Relaxed structures: C2/m CuAl(001) on I41/a BaWO4(001)

4 cells of CuAl(001) on 3 of BaWO4(001), with [010] along [110]; the film is strained by −0.3% and −2.4% in the plane and +1.1% along its normal. The learned potential PET-MAD placed the film on the substrate, for up to three pairs of terminations. DFT then relaxed up to 6 Å on each side of the interface, with the rest of the substrate held and the rest of the film rigid, and the same atoms of each slab alone.

The interface (60 Al, 18 Ba, 60 Cu, 72 O and 18 W atoms), relaxed in r2SCAN+rVV10:
228
Lattice="5.609 5.609 0 -11.2181 5.609 0 0 0 50.4" pbc="T T F"
O -1.224 2.014 7.635
O -4.401 3.602 7.635
O 1.208 3.602 7.635
O -6.833 7.623 7.635
O -1.224 7.623 7.635
O -4.401 9.211 7.635
W -0.004 2.802 8.64
Ba -8.413 5.607 8.555
Ba -2.804 5.607 8.555
Ba 2.805 5.607 8.555
W -5.613 8.411 8.64
W -0.004 8.411 8.64
O 0.81 1.493 9.574
O -6.423 4.106 9.585
O -0.814 4.106 9.585
O -4.799 7.102 9.574
O 0.81 7.102 9.574
O -6.423 9.715 9.585
O -2.076 1.507 10.711
O -3.533 4.098 10.709
O 2.076 4.098 10.709
O -7.685 7.116 10.711
O -2.076 7.116 10.711
O -3.533 9.707 10.709
Ba 0.001 0 11.697
W -2.804 2.803 11.699
Ba -5.608 5.609 11.697
Ba 0.001 5.609 11.697
W -8.413 8.412 11.699
W -2.804 8.412 11.699
O -4.1 2.088 12.696
O 1.509 2.088 12.696
O -1.509 3.521 12.696
O -4.1 7.697 12.696
O -7.118 9.13 12.696
O -1.509 9.13 12.696
O -9.709 4.892 13.837
O -4.1 4.892 13.837
O 1.509 4.892 13.837
O -7.118 6.326 13.837
O -1.509 6.326 13.837
O 4.1 6.326 13.837
Ba -5.609 2.804 14.837
Ba 0 2.804 14.837
W -8.414 5.609 14.837
W -2.804 5.609 14.837
W 2.804 5.609 14.837
Ba -5.609 8.414 14.837
O -7.697 4.314 15.836
O -2.088 4.314 15.836
O 3.521 4.314 15.836
O -9.13 6.904 15.836
O -3.521 6.904 15.836
O 2.088 6.904 15.836
O -0.717 1.295 16.977
O -4.892 4.314 16.977
O 0.717 4.314 16.977
O -6.326 6.904 16.977
O -0.717 6.904 16.977
O -4.892 9.923 16.977
W 0 0 17.977
Ba -2.804 2.804 17.977
Ba 2.804 2.804 17.977
W -5.609 5.609 17.977
W 0 5.609 17.977
Ba -2.804 8.414 17.977
O -6.904 4.892 18.977
O -1.295 4.892 18.977
O 4.314 4.892 18.977
O -9.923 6.326 18.977
O -4.314 6.326 18.977
O 1.295 6.326 18.977
O -1.295 2.088 20.117
O -4.314 3.521 20.117
O 1.295 3.521 20.117
O -6.904 7.697 20.117
O -1.295 7.697 20.117
O -4.314 9.13 20.117
W -5.611 2.807 21.115
W 0.005 2.778 21.124
Ba -2.765 5.644 21.132
Ba 2.759 5.604 21.105
W -5.611 8.421 21.096
Ba -8.374 5.697 21.154
O -6.461 9.68 22.034
O 0.634 1.444 22.109
O -6.321 4.088 22.116
O -4.918 7.098 22.075
O -0.67 4.048 22.186
O 0.662 7.115 22.151
O -3.647 9.624 22.908
O -3.361 4.163 23.271
O -2.346 1.348 23.43
O -7.663 6.93 23.513
O -2.153 7.096 23.465
O 1.857 3.664 23.857
W -2.709 8.685 24.095
W -2.742 2.858 24.3
Ba -5.9 10.846 24.252
Ba -5.359 5.917 24.361
Ba 0.111 5.621 24.457
W -8.555 7.949 24.718
O -7.012 3.976 24.83
O -1.323 3.362 25.302
O -9.544 6.432 25.28
O -3.986 8.448 25.369
O -6.92 8.619 25.367
O -4.079 2.578 25.466
Al -0.809 2.793 27.103
Al -9.948 6.398 27.086
Al -7.154 9.051 27.144
Al -4.38 3.355 27.192
Al -3.712 8.303 27.21
Cu 1.643 3.163 27.302
Cu -4.055 5.814 27.415
Cu 4.473 5.984 27.394
Cu -1.244 8.678 27.427
Al -1.721 6.358 27.468
Al 2.155 5.447 27.662
Al -6.349 5.387 27.758
Cu -5.273 9.997 28.404
Cu -2.48 4.326 28.513
Cu -8.432 4.615 28.537
Cu 0.027 4.641 28.532
Cu 0.344 7.147 28.534
Cu -2.696 1.897 28.595
Cu -8.088 7.179 28.55
Cu -5.549 7.483 28.579
Al 1.53 3.205 29.829
Al -4.082 6.004 29.894
Al 4.322 5.981 29.886
Al -1.315 8.783 29.892
Al -9.73 5.978 30.029
Al -4.076 3.172 30.082
Al -1.252 5.942 30.119
Al -6.868 8.807 30.067
Al -1.247 3.16 30.336
Al -4.096 8.795 30.326
Al -6.902 5.987 30.403
Al 1.539 5.99 30.385
Cu 0.216 1.688 31.567
Cu -5.4 4.488 31.581
Cu 3.014 4.488 31.572
Cu -2.853 4.746 31.642
Cu -2.604 7.304 31.574
Cu -8.463 7.556 31.598
Cu -0.046 7.558 31.634
Cu -5.654 10.355 31.652
Cu -1.306 3.203 32.932
Al 1.12 3.582 32.908
Cu -6.915 6.008 32.932
Cu 1.499 6.008 32.932
Al -4.489 6.386 32.908
Al 3.925 6.387 32.908
Cu -4.11 8.812 32.932
Al -1.684 9.191 32.908
Al -3.735 2.828 32.954
Al -9.344 5.633 32.954
Al -0.93 5.633 32.954
Al -6.539 8.437 32.954
Cu 0.243 1.661 34.221
Cu -5.366 4.465 34.221
Cu 3.048 4.465 34.221
Cu -2.561 7.27 34.221
Cu -2.819 4.709 34.301
Cu -8.428 7.513 34.301
Cu -0.015 7.513 34.301
Cu -5.624 10.318 34.301
Al -1.336 3.247 35.537
Al -6.945 6.052 35.537
Al 1.468 6.052 35.537
Al -4.141 8.856 35.537
Al 1.47 3.232 35.767
Al -4.139 6.036 35.767
Al 4.275 6.036 35.767
Al -1.334 8.841 35.767
Al -4.139 3.215 36
Al -9.748 6.02 36
Al -1.334 6.02 36
Al -6.943 8.824 36
Cu -2.652 1.755 37.232
Cu -8.261 4.559 37.232
Cu 0.152 4.559 37.232
Cu -5.457 7.364 37.232
Cu -0.105 1.997 37.315
Cu -5.714 4.802 37.315
Cu 2.699 4.802 37.315
Cu -2.909 7.606 37.315
Al 1.832 2.869 38.624
Cu -4.164 3.256 38.583
Al -1.746 3.647 38.569
Al -3.777 5.674 38.624
Al 4.637 5.674 38.624
Cu -9.773 6.061 38.583
Cu -1.359 6.061 38.583
Al -7.356 6.452 38.569
Al 1.058 6.452 38.569
Al -0.972 8.478 38.624
Cu -6.968 8.865 38.583
Al -4.551 9.256 38.569
Cu -2.628 1.722 39.863
Cu -0.085 1.983 39.881
Cu -8.238 4.526 39.863
Cu 0.176 4.526 39.863
Cu -5.694 4.788 39.881
Cu 2.72 4.788 39.881
Cu -5.433 7.331 39.863
Cu -2.889 7.592 39.881
Al -4.237 3.325 41.185
Al -9.846 6.13 41.185
Al -1.432 6.13 41.185
Al -7.041 8.934 41.185
Al -1.298 3.194 41.509
Al -6.907 5.999 41.509
Al 1.506 5.999 41.509
Al -4.103 8.803 41.509
Al 1.419 3.278 41.63
Al -4.19 6.083 41.63
Al 4.224 6.083 41.63
Al -1.385 8.887 41.63
Cu -2.703 4.598 42.736
Cu -8.312 7.403 42.736
Cu 0.101 7.403 42.736
Cu -5.508 10.207 42.736
Cu -2.957 2.047 42.798
Cu -8.566 4.851 42.798
Cu -0.153 4.851 42.798
Cu -5.762 7.656 42.798

The strained slab of C2/m CuAl(001) alone (60 Al and 60 Cu atoms), relaxed in r2SCAN+rVV10:
120
Lattice="5.609 5.609 0 -11.2181 5.609 0 0 0 28.8" pbc="T T F"
Cu 1.583 3.158 6.699
Al -4.433 3.563 6.668
Cu -4.026 5.962 6.699
Cu 4.388 5.962 6.699
Al -10.042 6.367 6.668
Al -1.629 6.367 6.669
Cu -1.221 8.767 6.699
Al -7.238 9.171 6.668
Al -0.799 2.737 6.819
Al -6.409 5.542 6.818
Al 2.005 5.542 6.819
Al -3.604 8.346 6.819
Cu -2.481 4.415 7.827
Cu -8.09 7.219 7.828
Cu 0.324 7.219 7.828
Cu -5.285 10.024 7.827
Cu -2.771 1.906 7.906
Cu -8.38 4.711 7.906
Cu 0.033 4.711 7.906
Cu -5.576 7.515 7.905
Al 1.514 3.23 9.194
Al -4.095 6.035 9.194
Al 4.318 6.034 9.194
Al -1.291 8.839 9.194
Al -4.083 3.215 9.433
Al -9.692 6.019 9.433
Al -1.279 6.019 9.434
Al -6.887 8.823 9.434
Al -1.281 3.224 9.688
Al -6.89 6.029 9.687
Al 1.524 6.029 9.688
Al -4.085 8.834 9.688
Cu 0.196 1.741 10.907
Cu -5.413 4.545 10.906
Cu 3.001 4.545 10.906
Cu -2.608 7.35 10.906
Cu -2.864 4.799 10.962
Cu -8.473 7.603 10.962
Cu -0.059 7.603 10.962
Cu -5.668 10.408 10.962
Al 1.111 3.631 12.236
Al -4.498 6.436 12.236
Al 3.915 6.436 12.236
Al -1.694 9.24 12.236
Al -3.745 2.877 12.282
Cu -1.316 3.252 12.259
Al -9.354 5.682 12.282
Al -0.94 5.682 12.282
Cu -6.925 6.057 12.259
Cu 1.489 6.057 12.259
Al -6.549 8.486 12.282
Cu -4.12 8.861 12.259
Cu 0.234 1.71 13.548
Cu -5.375 4.514 13.548
Cu 3.038 4.514 13.548
Cu -2.571 7.319 13.548
Cu -2.829 4.758 13.628
Cu -8.438 7.562 13.628
Cu -0.025 7.562 13.628
Cu -5.634 10.367 13.628
Al -1.346 3.296 14.865
Al -6.955 6.101 14.865
Al 1.459 6.101 14.865
Al -4.15 8.905 14.865
Al 1.46 3.281 15.094
Al -4.149 6.085 15.094
Al 4.265 6.085 15.094
Al -1.344 8.89 15.094
Al -4.148 3.264 15.328
Al -9.757 6.069 15.328
Al -1.344 6.069 15.328
Al -6.953 8.873 15.328
Cu -2.662 1.804 16.559
Cu -0.115 2.046 16.643
Cu -8.271 4.608 16.559
Cu 0.143 4.608 16.559
Cu -5.724 4.851 16.643
Cu 2.69 4.851 16.643
Cu -5.466 7.413 16.559
Cu -2.919 7.655 16.643
Cu -4.174 3.305 17.91
Al -1.756 3.696 17.896
Cu -9.783 6.11 17.91
Cu -1.369 6.11 17.91
Al -7.365 6.501 17.896
Al 1.048 6.501 17.896
Cu -6.978 8.914 17.91
Al -4.561 9.305 17.896
Al 1.823 2.918 17.951
Al -3.786 5.723 17.951
Al 4.627 5.723 17.951
Al -0.982 8.527 17.951
Cu -2.638 1.771 19.19
Cu -0.095 2.032 19.209
Cu -8.247 4.575 19.19
Cu 0.166 4.575 19.19
Cu -5.704 4.837 19.209
Cu 2.71 4.837 19.209
Cu -5.443 7.38 19.19
Cu -2.899 7.641 19.209
Al -4.247 3.374 20.513
Al -9.856 6.179 20.513
Al -1.442 6.179 20.513
Al -7.051 8.983 20.513
Al -1.308 3.243 20.837
Al -6.917 6.048 20.837
Al 1.497 6.048 20.837
Al -4.112 8.852 20.837
Al 1.41 3.327 20.958
Al -4.199 6.132 20.958
Al 4.214 6.132 20.958
Al -1.395 8.936 20.958
Cu -2.967 2.096 22.126
Cu -2.713 4.647 22.064
Cu -8.576 4.9 22.126
Cu -0.162 4.9 22.126
Cu -8.322 7.452 22.064
Cu 0.092 7.452 22.064
Cu -5.771 7.705 22.126
Cu -5.517 10.256 22.064

The interface (60 Al, 18 Ba, 60 Cu, 72 O and 18 W atoms), relaxed in r2SCAN+rVV10:
228
Lattice="5.609 5.609 0 -11.2181 5.609 0 0 0 48" pbc="T T F"
O -1.224 2.014 6.508
O -4.401 3.602 6.507
O 1.208 3.602 6.507
O -6.833 7.623 6.508
O -1.224 7.623 6.508
O -4.401 9.211 6.507
Ba -8.413 5.607 7.428
Ba -2.804 5.607 7.428
Ba 2.805 5.607 7.428
W -0.004 2.802 7.512
W -5.613 8.411 7.512
W -0.004 8.411 7.512
O 0.81 1.493 8.447
O -4.799 7.102 8.447
O 0.81 7.102 8.447
O -6.423 4.106 8.458
O -0.814 4.106 8.458
O -6.423 9.715 8.458
O -2.076 1.507 9.583
O -3.533 4.098 9.582
O 2.076 4.098 9.582
O -7.685 7.116 9.583
O -2.076 7.116 9.583
O -3.533 9.707 9.582
Ba 0.001 0 10.569
W -2.804 2.803 10.571
Ba -5.608 5.609 10.569
Ba 0.001 5.609 10.569
W -8.413 8.412 10.571
W -2.804 8.412 10.571
O -4.1 2.088 11.569
O 1.509 2.088 11.569
O -1.509 3.521 11.569
O -4.1 7.697 11.569
O -7.118 9.13 11.569
O -1.509 9.13 11.569
O -9.709 4.892 12.709
O -4.1 4.892 12.709
O 1.509 4.892 12.709
O -7.118 6.326 12.709
O -1.509 6.326 12.709
O 4.1 6.326 12.709
Ba -5.609 2.804 13.709
Ba 0 2.804 13.709
W -8.414 5.609 13.709
W -2.804 5.609 13.709
W 2.804 5.609 13.709
Ba -5.609 8.414 13.709
O -7.697 4.314 14.709
O -2.088 4.314 14.709
O 3.521 4.314 14.709
O -9.13 6.904 14.709
O -3.521 6.904 14.709
O 2.088 6.904 14.709
O -0.717 1.295 15.849
O -4.892 4.314 15.849
O 0.717 4.314 15.849
O -6.326 6.904 15.849
O -0.717 6.904 15.849
O -4.892 9.923 15.849
W 0 0 16.849
Ba -2.804 2.804 16.849
Ba 2.804 2.804 16.849
W -5.609 5.609 16.849
W 0 5.609 16.849
Ba -2.804 8.414 16.849
O -6.904 4.892 17.849
O -1.295 4.892 17.849
O 4.314 4.892 17.849
O -9.923 6.326 17.849
O -4.314 6.326 17.849
O 1.295 6.326 17.849
O -1.295 2.088 18.989
O -4.314 3.521 18.989
O 1.295 3.521 18.989
O -6.904 7.697 18.989
O -1.295 7.697 18.989
O -4.314 9.13 18.989
W -0.003 2.812 19.986
Ba -8.436 5.62 20.023
Ba -2.83 5.596 19.961
Ba 2.838 5.635 19.952
W -5.611 8.421 19.99
W -0.003 8.414 19.992
O 0.716 1.522 20.985
O -6.37 4.099 20.967
O -0.753 4.095 20.979
O -4.925 7.131 21.024
O 0.743 7.136 20.995
O -6.308 9.713 20.986
O -3.67 4.046 22.032
O 2.068 4.178 21.953
O -1.983 7.113 21.977
O -1.978 1.497 22.061
O -3.558 9.674 22.24
O -7.875 7.074 22.356
W -2.864 2.751 22.976
W 2.855 3.042 23.091
Ba -0.007 5.526 23.134
Ba -5.704 5.58 23.142
W -2.75 8.302 23.063
Ba -11.011 5.813 23.305
O -6.988 9.428 23.852
O -1.667 3.568 24.012
O 1.557 7.537 24.019
O -3.886 7.362 24.076
O -1.436 8.959 24.074
O 1.536 2.787 24.276
Cu 1.614 6.618 25.925
Cu -1.284 3.725 25.995
Cu 1.301 3.942 26.003
Cu -7.138 4.021 26.011
Cu -4.301 6.879 26.036
Cu -6.862 6.596 26.092
Cu -4.085 9.422 26.134
Cu -1.514 1.21 26.227
Al -2.81 5.363 27.218
Al -0.098 5.451 27.197
Al -0.029 8.143 27.248
Al -8.492 5.433 27.344
Al -8.419 8.134 27.292
Al -5.622 10.952 27.254
Al -2.941 2.651 27.382
Al -5.71 8.223 27.382
Al 2.785 5.245 27.602
Al -5.548 5.268 27.576
Al 0.043 2.509 27.678
Al -2.76 8.1 27.683
Cu -4.134 3.865 28.985
Cu -1.554 4.092 28.983
Cu -9.726 6.634 28.979
Cu -1.288 6.619 28.953
Cu -7.139 6.859 29.001
Cu 1.251 6.867 28.971
Cu -6.93 9.471 28.977
Cu -4.36 9.7 29.024
Al 2.409 2.928 30.239
Al -3.193 5.742 30.237
Al -0.395 8.529 30.233
Al -2.465 2.189 30.284
Cu -0.028 2.569 30.287
Al -8.061 4.983 30.322
Al 0.342 4.991 30.285
Cu -5.63 5.36 30.288
Cu 2.767 5.365 30.284
Al 5.196 5.754 30.259
Al -5.262 7.791 30.312
Cu -2.826 8.166 30.287
Cu -4.086 3.823 31.569
Cu -1.54 4.066 31.65
Cu -9.695 6.628 31.569
Cu -1.282 6.628 31.569
Cu -7.149 6.871 31.65
Cu 1.265 6.871 31.65
Cu -6.891 9.432 31.569
Cu -4.344 9.675 31.65
Al -0.057 2.605 32.886
Al -5.666 5.41 32.886
Al 2.748 5.41 32.886
Al -2.861 8.214 32.886
Al -2.86 5.394 33.116
Al -8.469 8.199 33.116
Al -0.055 8.199 33.116
Al -5.664 11.003 33.116
Al -2.859 2.573 33.349
Al -8.468 5.378 33.349
Al -0.055 5.378 33.349
Al -5.664 8.182 33.349
Cu -1.373 1.112 34.581
Cu -6.982 3.917 34.581
Cu 1.432 3.917 34.581
Cu -4.177 6.721 34.581
Cu 1.174 1.355 34.664
Cu -4.435 4.159 34.664
Cu 3.979 4.159 34.664
Cu -1.63 6.964 34.664
Al -0.458 2.993 35.928
Al -6.067 5.797 35.928
Al 2.347 5.797 35.928
Al -3.262 8.602 35.928
Cu -2.884 2.614 35.952
Al -2.508 5.043 35.974
Cu -8.493 5.419 35.952
Cu -0.079 5.419 35.952
Al -8.117 7.848 35.974
Al 0.296 7.848 35.974
Cu -5.688 8.223 35.952
Al -5.313 10.652 35.974
Cu -1.335 1.065 37.24
Cu -6.944 3.869 37.24
Cu 1.47 3.869 37.24
Cu -4.139 6.674 37.24
Cu 1.203 1.332 37.285
Cu -4.406 4.136 37.285
Cu 4.007 4.136 37.285
Cu -1.602 6.941 37.285
Al -2.921 2.647 38.499
Al -8.531 5.452 38.499
Al -0.117 5.452 38.499
Al -5.726 8.257 38.499
Al -0.123 2.656 38.755
Al -5.732 5.46 38.755
Al 2.681 5.46 38.755
Al -2.928 8.265 38.755
Al -2.915 5.447 39.005
Al -8.524 8.252 39.005
Al -0.111 8.252 39.005
Al -5.72 11.057 39.005
Cu -1.727 1.458 40.345
Cu -1.422 3.958 40.276
Cu -7.336 4.262 40.345
Cu 1.078 4.262 40.345
Cu -7.031 6.762 40.276
Cu 1.382 6.762 40.276
Cu -4.531 7.067 40.345
Cu -4.227 9.567 40.276
Al -3.394 3.125 41.399
Al -9.003 5.929 41.399
Al -0.59 5.929 41.399
Al -6.199 8.734 41.399
Al 0.229 2.306 41.531
Cu 2.633 2.708 41.508
Al -5.38 5.111 41.531
Al 3.034 5.111 41.531
Cu -2.976 5.512 41.508
Cu 5.438 5.512 41.508
Al -2.575 7.915 41.531
Cu -0.171 8.317 41.508

The strained slab of C2/m CuAl(001) alone (60 Al and 60 Cu atoms), relaxed in r2SCAN+rVV10:
120
Lattice="5.609 5.609 0 -11.2181 5.609 0 0 0 28.8" pbc="T T F"
Cu -1.497 1.244 6.723
Cu -1.214 3.762 6.66
Cu -7.106 4.049 6.723
Cu 1.308 4.049 6.723
Cu -6.822 6.567 6.66
Cu 1.591 6.567 6.66
Cu -4.301 6.853 6.723
Cu -4.018 9.371 6.66
Al -2.797 5.347 7.827
Al -8.406 8.151 7.827
Al 0.007 8.151 7.827
Al -5.602 10.956 7.827
Al -2.925 2.672 7.904
Al -8.534 5.477 7.904
Al -0.121 5.477 7.904
Al -5.73 8.281 7.904
Al 0.071 2.477 8.245
Al -5.538 5.282 8.245
Al 2.876 5.282 8.245
Al -2.733 8.086 8.245
Cu -4.097 3.847 9.581
Cu -1.529 4.082 9.586
Cu -9.706 6.651 9.581
Cu -1.292 6.651 9.581
Cu -7.138 6.887 9.586
Cu 1.275 6.887 9.586
Cu -6.901 9.456 9.581
Cu -4.334 9.691 9.586
Al 2.419 2.945 10.83
Al -3.19 5.749 10.83
Al 5.224 5.749 10.83
Al -0.385 8.553 10.83
Al -2.444 2.193 10.895
Cu -0.013 2.571 10.891
Al -8.053 4.998 10.895
Al 0.36 4.998 10.895
Cu -5.622 5.375 10.891
Cu 2.792 5.375 10.891
Al -5.249 7.803 10.895
Cu -2.817 8.18 10.891
Cu -4.074 3.835 12.164
Cu -1.528 4.078 12.244
Cu -9.683 6.639 12.164
Cu -1.27 6.639 12.164
Cu -7.137 6.883 12.244
Cu 1.277 6.883 12.244
Cu -6.879 9.444 12.164
Cu -4.332 9.687 12.244
Al -0.044 2.617 13.481
Al -5.653 5.421 13.481
Al 2.76 5.421 13.481
Al -2.849 8.226 13.481
Al -2.847 5.406 13.71
Al -8.456 8.21 13.71
Al -0.043 8.21 13.71
Al -5.652 11.015 13.71
Al -2.847 2.585 13.943
Al -8.456 5.389 13.943
Al -0.043 5.389 13.943
Al -5.651 8.194 13.943
Cu -1.36 1.124 15.175
Cu -6.97 3.929 15.175
Cu 1.444 3.929 15.175
Cu -4.165 6.733 15.175
Cu 1.187 1.366 15.258
Cu -4.422 4.171 15.258
Cu 3.991 4.171 15.258
Cu -1.618 6.976 15.258
Cu -2.872 2.626 16.546
Al -0.446 3.004 16.523
Cu -8.481 5.43 16.546
Cu -0.067 5.43 16.546
Al -6.055 5.809 16.523
Al 2.359 5.809 16.523
Cu -5.676 8.235 16.546
Al -3.25 8.613 16.523
Al -2.496 5.055 16.569
Al -8.105 7.859 16.569
Al 0.308 7.859 16.569
Al -5.301 10.664 16.569
Cu -1.323 1.076 17.834
Cu -6.932 3.881 17.834
Cu 1.482 3.881 17.834
Cu -4.127 6.685 17.834
Cu 1.215 1.343 17.88
Cu -4.394 4.148 17.88
Cu 4.019 4.148 17.88
Cu -1.59 6.952 17.88
Al -2.909 2.659 19.094
Al -8.518 5.464 19.094
Al -0.105 5.464 19.094
Al -5.714 8.268 19.094
Al -0.111 2.667 19.349
Al -5.72 5.472 19.349
Al 2.694 5.472 19.349
Al -2.915 8.277 19.349
Al -2.903 5.459 19.6
Al -8.512 8.264 19.6
Al -0.098 8.264 19.6
Al -5.707 11.068 19.6
Cu -1.714 1.469 20.94
Cu -1.41 3.969 20.87
Cu -7.323 4.274 20.94
Cu 1.09 4.274 20.94
Cu -7.019 6.774 20.87
Cu 1.394 6.774 20.87
Cu -4.519 7.078 20.94
Cu -4.215 9.578 20.87
Al -3.382 3.136 21.994
Al -8.991 5.941 21.994
Al -0.577 5.941 21.994
Al -6.186 8.745 21.994
Al 0.241 2.318 22.125
Cu 2.646 2.72 22.103
Al -5.368 5.122 22.125
Al 3.046 5.122 22.125
Cu -2.963 5.524 22.103
Cu 5.45 5.524 22.103
Al -2.563 7.927 22.125
Cu -0.159 8.329 22.103

The interface (60 Al, 18 Ba, 60 Cu, 72 O and 18 W atoms), relaxed in r2SCAN+rVV10:
228
Lattice="5.609 5.609 0 -11.2181 5.609 0 0 0 48" pbc="T T F"
O -1.224 2.014 6.515
O -4.401 3.602 6.514
O 1.208 3.602 6.514
O -6.833 7.623 6.515
O -1.224 7.623 6.515
O -4.401 9.211 6.514
Ba -8.413 5.607 7.435
Ba -2.804 5.607 7.435
Ba 2.805 5.607 7.435
W -0.004 2.802 7.52
W -5.613 8.411 7.52
W -0.004 8.411 7.52
O 0.81 1.493 8.454
O -6.423 4.106 8.465
O -0.814 4.106 8.465
O -4.799 7.102 8.454
O 0.81 7.102 8.454
O -6.423 9.715 8.465
O -2.076 1.507 9.59
O -3.533 4.098 9.589
O 2.076 4.098 9.589
O -7.685 7.116 9.59
O -2.076 7.116 9.59
O -3.533 9.707 9.589
Ba 0.001 0 10.577
W -2.804 2.803 10.579
Ba -5.608 5.609 10.577
Ba 0.001 5.609 10.577
W -8.413 8.412 10.579
W -2.804 8.412 10.579
O -4.1 2.088 11.576
O 1.509 2.088 11.576
O -1.509 3.521 11.576
O -4.1 7.697 11.576
O -7.118 9.13 11.576
O -1.509 9.13 11.576
O -9.709 4.892 12.716
O -4.1 4.892 12.716
O 1.509 4.892 12.716
O -7.118 6.326 12.716
O -1.509 6.326 12.716
O 4.1 6.326 12.716
Ba -5.609 2.804 13.716
Ba 0 2.804 13.716
W -8.414 5.609 13.716
W -2.804 5.609 13.716
W 2.804 5.609 13.716
Ba -5.609 8.414 13.716
O -7.697 4.314 14.716
O -2.088 4.314 14.716
O 3.521 4.314 14.716
O -9.13 6.904 14.716
O -3.521 6.904 14.716
O 2.088 6.904 14.716
O -0.717 1.295 15.856
O -4.892 4.314 15.856
O 0.717 4.314 15.856
O -6.326 6.904 15.856
O -0.717 6.904 15.856
O -4.892 9.923 15.856
W 0 0 16.856
Ba -2.804 2.804 16.856
Ba 2.804 2.804 16.856
W -5.609 5.609 16.856
W 0 5.609 16.856
Ba -2.804 8.414 16.856
O -6.904 4.892 17.856
O -1.295 4.892 17.856
O 4.314 4.892 17.856
O -9.923 6.326 17.856
O -4.314 6.326 17.856
O 1.295 6.326 17.856
O -1.295 2.088 18.996
O -4.314 3.521 18.996
O 1.295 3.521 18.996
O -6.904 7.697 18.996
O -1.295 7.697 18.996
O -4.314 9.13 18.996
W -5.613 2.813 19.998
W -0.004 2.805 19.997
Ba -8.374 5.645 19.981
Ba -2.839 5.618 20.025
Ba 2.778 5.593 19.951
W -5.613 8.424 19.995
O 0.744 1.518 20.988
O -6.314 4.103 20.999
O -0.772 4.101 20.962
O -4.91 7.137 21.011
O 0.698 7.137 21.024
O -6.362 9.709 20.982
O -1.987 1.524 21.922
O 1.909 4.019 21.986
O -3.533 9.809 22.007
O -7.607 7.133 22.163
O -3.565 4.085 22.255
O -2.206 7.085 22.275
W -2.756 2.686 23.034
W 2.707 2.802 23.026
Ba -0.102 5.567 23.117
W -2.729 8.615 23.077
Ba -5.617 11.185 23.104
Ba -5.443 5.801 23.353
O -6.963 3.733 23.898
O 1.472 2.029 24.05
O -1.429 3.306 24.046
O 1.731 7.322 24.036
O -7.372 9.355 24.027
O -4.007 8.227 24.259
Cu -9.557 6.544 25.892
Cu -4.37 9.636 25.945
Cu -1.621 4.091 25.97
Cu 1.234 6.95 26.01
Cu -6.84 9.298 25.965
Cu -4.013 3.738 26.179
Cu -1.171 6.496 26.151
Cu -7.187 6.916 26.203
Al 0.412 4.915 27.137
Al 5.294 5.667 27.068
Al 2.395 2.917 27.229
Al -8.067 4.934 27.163
Al -3.198 5.729 27.178
Al -0.419 8.532 27.213
Al -2.395 2.123 27.292
Cu -5.619 5.327 27.346
Cu 2.834 5.33 27.324
Al -5.225 7.75 27.294
Cu 0.002 2.494 27.35
Cu -2.8 8.12 27.398
Cu -6.865 9.391 28.534
Cu -1.504 4.062 28.603
Cu -9.675 6.581 28.562
Cu 1.273 6.838 28.601
Cu -4.309 9.649 28.648
Cu -4.09 3.804 28.663
Cu -1.286 6.603 28.668
Cu -7.128 6.818 28.713
Al -0.044 2.579 29.886
Al -5.658 5.386 29.916
Al 2.756 5.373 29.872
Al -2.865 8.195 29.934
Al -5.687 11.007 30.039
Al -2.857 5.376 30.094
Al -8.476 8.195 30.076
Al -0.06 8.182 30.087
Al -2.806 2.53 30.308
Al 0.002 5.339 30.313
Al -8.442 5.351 30.334
Al -5.637 8.159 30.323
Cu -1.357 1.084 31.573
Cu -6.966 3.889 31.573
Cu 1.448 3.889 31.573
Cu -4.161 6.693 31.573
Cu 1.19 1.327 31.655
Cu -4.418 4.131 31.655
Cu 3.995 4.131 31.655
Cu -1.614 6.936 31.655
Cu -2.868 2.586 32.944
Al -0.442 2.965 32.92
Cu -8.477 5.391 32.944
Cu -0.063 5.391 32.944
Al -6.051 5.769 32.92
Al 2.363 5.769 32.92
Cu -5.672 8.195 32.944
Al -3.246 8.574 32.92
Al -2.492 5.015 32.966
Al -8.101 7.82 32.966
Al 0.312 7.82 32.966
Al -5.297 10.624 32.966
Cu -1.319 1.044 34.233
Cu -6.928 3.848 34.233
Cu 1.486 3.848 34.233
Cu -4.123 6.653 34.233
Cu 1.228 1.287 34.313
Cu -4.381 4.091 34.313
Cu 4.032 4.091 34.313
Cu -1.577 6.896 34.313
Al -2.898 2.63 35.549
Al -8.507 5.434 35.549
Al -0.094 5.434 35.549
Al -5.703 8.239 35.549
Al -0.092 2.615 35.779
Al -5.701 5.419 35.779
Al 2.713 5.419 35.779
Al -2.896 8.223 35.779
Al -2.896 5.403 36.012
Al -8.505 8.207 36.012
Al -0.092 8.207 36.012
Al -5.701 11.012 36.012
Cu -1.408 3.936 37.24
Cu -7.017 6.741 37.24
Cu 1.397 6.741 37.24
Cu -4.212 9.545 37.24
Cu -1.673 1.392 37.286
Cu -7.282 4.197 37.286
Cu 1.131 4.197 37.286
Cu -4.478 7.001 37.286
Cu -2.933 5.456 38.549
Cu -8.542 8.261 38.549
Cu -0.129 8.261 38.549
Cu -5.738 11.065 38.549
Al 0.254 2.271 38.626
Al -3.309 3.031 38.592
Al -5.355 5.075 38.626
Al 3.059 5.075 38.626
Al -8.919 5.836 38.592
Al -0.505 5.836 38.592
Al -2.55 7.88 38.626
Al -6.114 8.64 38.592
Cu -1.658 1.378 39.938
Cu -1.391 3.917 39.902
Cu -7.267 4.182 39.938
Cu 1.147 4.182 39.938
Cu -7 6.721 39.902
Cu 1.414 6.721 39.902
Cu -4.463 6.987 39.938
Cu -4.195 9.526 39.902
Al -2.927 5.447 41.118
Al -8.536 8.251 41.118
Al -0.122 8.251 41.118
Al -5.731 11.056 41.118
Al -0.074 2.594 41.561
Al -2.994 2.717 41.558
Al -5.683 5.398 41.561
Al 2.731 5.398 41.561
Al -8.603 5.521 41.558
Al -0.189 5.521 41.558
Al -2.878 8.203 41.561
Al -5.798 8.326 41.558
